Computed properties of ZnSi2O5 (C2/c)

This crystal was modelled from MgGe2O5 (C2/c; itself a constructed crystal) by replacing Mg by Zn, then replacing Ge by Si.

VASP relaxed the cell in r2SCAN, with PBE PAW potentials (O, Si, Zn), a 520 eV cutoff, Gaussian smearing of 0.02 eV. That geometry also served for G0W0@r2SCAN (VASP). A copy was also relaxed with PBEsol (GPAW).

Computing times, on virtual CPUs of a shared Intel Xeon server
Method | k-points | One run
r2SCAN (VASP) | 6×6×5 | not given
PBEsol (GPAW) | 6×6×5 | 3.8 min on 8 CPUs
HSE06 (VASP) | 3×3×3 | not given
G0W0@r2SCAN (VASP) | 3×3×3 | not given
evGW0@PBEsol (VASP) | 2×2×2 | not given
One run is the wall time to compute the 16-atom cell from scratch, at fixed geometry with those k-points, plus any analysis of its bands, orbitals and charges, which differs between methods. Semilocal runs correct the energies, forces and stresses of HSE06 (VASP) for a coarse k-mesh, and a single run's time leaves them out.

The G0W0@r2SCAN k-mesh misses a band edge, which was reached by a step of 0.11 eV along the r2SCAN bands.

The crystal is monoclinic, C2/c (No. 15), with a = 6.828 Å, b = 7.823 Å, c = 6.707 Å, β = 118.2°. Its sites are O 4e (0, 0.059, 3/4), 8f (0.022, 0.226, 0.064), 8f (0.298, 0.014, 0.638); Zn 4e (0, 0.693, 1/4); Si 4a (0, 0, 0), 4e (0, 0.346, 1/4). Zn has 5 O at 1.94 to 2.14 Å.

Band gap (eV): r2SCAN gives 4.25, G0W0@r2SCAN gives 6.26, PBEsol gives 3.50
Formation energy (eV/atom): r2SCAN gives −2.619, PBEsol gives −2.390
Volume per atom (Å³): r2SCAN gives 9.86, PBEsol gives 10.02
Harmonic-mean electron mass (m_e): r2SCAN gives 0.429, PBEsol gives 0.405
Harmonic-mean hole mass (m_e): r2SCAN gives 2.09, PBEsol gives 2.05

In r2SCAN the gap is indirect; the valence edge is mainly O p; the conduction edge is mainly Zn s and O s. The self-consistent evGW0@PBEsol in the program VASP gives a band gap of 6.25 eV.

At 0 K, the machine-learned potential MACE-MPA-0 finds no imaginary vibration in a supercell of 64 atoms.